Relaxed structures: Ir(111) on Li2O(111) (antifluorite structure)

The metal film is strained to fit the substrate, and the learned potential PET-MAD placed it. DFT then relaxed the substrate's upper half and the film's two nearest planes, with the rest of the film rigid.

The substrate's slab alone (56 Li and 28 O atoms), relaxed in r2SCAN+rVV10:
84
Lattice="-1.6129 8.3807 0 -6.4515 -5.5872 0 0 0 29.3017" pbc="T T F"
Li -6.456 -3.728 5.5
Li -4.843 -0.935 5.5
Li -1.618 -0.935 5.5
Li -6.456 1.859 5.5
Li -3.231 1.859 5.5
Li -4.843 4.652 5.5
Li -1.618 4.652 5.5
O -6.455 -1.866 6.133
O -3.229 -1.866 6.133
O -4.842 0.928 6.133
O -1.616 0.928 6.133
O -6.455 3.721 6.133
O -3.229 3.721 6.133
O -1.616 6.515 6.133
Li -4.843 -2.796 6.797
Li -6.456 -0.002 6.797
Li -3.23 -0.002 6.797
Li -0.005 -0.002 6.797
Li -4.843 2.791 6.797
Li -1.617 2.791 6.797
Li -3.23 5.585 6.797
Li -6.452 -1.864 8.118
Li -3.226 -1.864 8.118
Li -4.839 0.929 8.118
Li -1.613 0.929 8.118
Li -6.452 3.723 8.118
Li -3.226 3.723 8.118
Li -1.613 6.516 8.118
O -4.837 -2.793 8.782
O -6.449 0 8.782
O -3.224 0 8.782
O -8.062 2.794 8.782
O -4.837 2.794 8.782
O -1.611 2.794 8.782
O -3.224 5.588 8.782
Li -6.452 -3.725 9.442
Li -4.839 -0.931 9.442
Li -1.613 -0.931 9.442
Li -6.452 1.862 9.442
Li -3.226 1.862 9.442
Li -4.839 4.656 9.442
Li -1.613 4.656 9.442
Li -4.839 -2.794 10.759
Li -6.452 0 10.759
Li -3.226 0 10.759
Li 0 0 10.759
Li -4.839 2.794 10.759
Li -1.613 2.794 10.759
Li -3.226 5.587 10.759
O -6.449 -3.725 11.419
O -4.836 -0.931 11.419
O -1.611 -0.931 11.419
O -6.449 1.863 11.419
O -3.224 1.863 11.419
O -4.836 4.656 11.419
O -1.611 4.656 11.419
Li -6.451 -1.86 12.083
Li -3.225 -1.86 12.083
Li -4.838 0.933 12.083
Li -1.612 0.934 12.083
Li -6.451 3.727 12.083
Li -3.225 3.727 12.083
Li -1.612 6.521 12.083
Li -6.454 -3.723 13.407
Li -4.841 -0.929 13.407
Li -1.615 -0.929 13.407
Li -6.454 1.865 13.407
Li -3.228 1.865 13.407
Li -4.841 4.658 13.407
Li -1.615 4.658 13.407
O -6.452 -1.858 14.068
O -3.226 -1.858 14.068
O -4.839 0.936 14.068
O -1.613 0.936 14.068
O -6.452 3.729 14.068
O -3.226 3.729 14.068
O -1.613 6.523 14.068
Li -4.839 -2.791 14.705
Li -6.452 0.003 14.705
Li -3.226 0.003 14.705
Li 0 0.003 14.705
Li -4.839 2.797 14.705
Li -1.613 2.797 14.705
Li -3.226 5.59 14.705

The strained film alone (36 Ir atoms), relaxed in r2SCAN+rVV10:
36
Lattice="-1.6129 8.3807 0 -6.4515 -5.5872 0 0 0 29.3017" pbc="T T F"
Ir -5.899 -3.266 17.164
Ir -3.749 -1.403 17.164
Ir -6.437 -0.472 17.164
Ir -1.598 0.459 17.164
Ir -4.286 1.39 17.164
Ir -6.974 2.322 17.164
Ir -2.136 3.253 17.164
Ir -4.824 4.184 17.164
Ir -2.673 6.046 17.164
Ir -6.436 -4.817 19.272
Ir -4.286 -2.954 19.272
Ir -6.974 -2.023 19.272
Ir -2.135 -1.092 19.272
Ir -4.823 -0.161 19.272
Ir -7.511 0.77 19.272
Ir -2.673 1.702 19.272
Ir -5.361 2.633 19.272
Ir -3.21 4.495 19.272
Ir -5.361 -1.712 21.383
Ir -3.21 0.15 21.383
Ir -5.899 1.081 21.383
Ir -1.06 2.013 21.383
Ir -3.748 2.944 21.383
Ir -6.436 3.875 21.383
Ir -1.597 4.806 21.383
Ir -4.286 5.737 21.383
Ir -2.135 7.6 21.383
Ir -5.898 -3.264 23.597
Ir -3.748 -1.402 23.597
Ir -6.436 -0.471 23.597
Ir -1.597 0.461 23.597
Ir -4.286 1.392 23.597
Ir -6.974 2.323 23.597
Ir -2.135 3.254 23.597
Ir -4.823 4.185 23.597
Ir -2.673 6.048 23.597
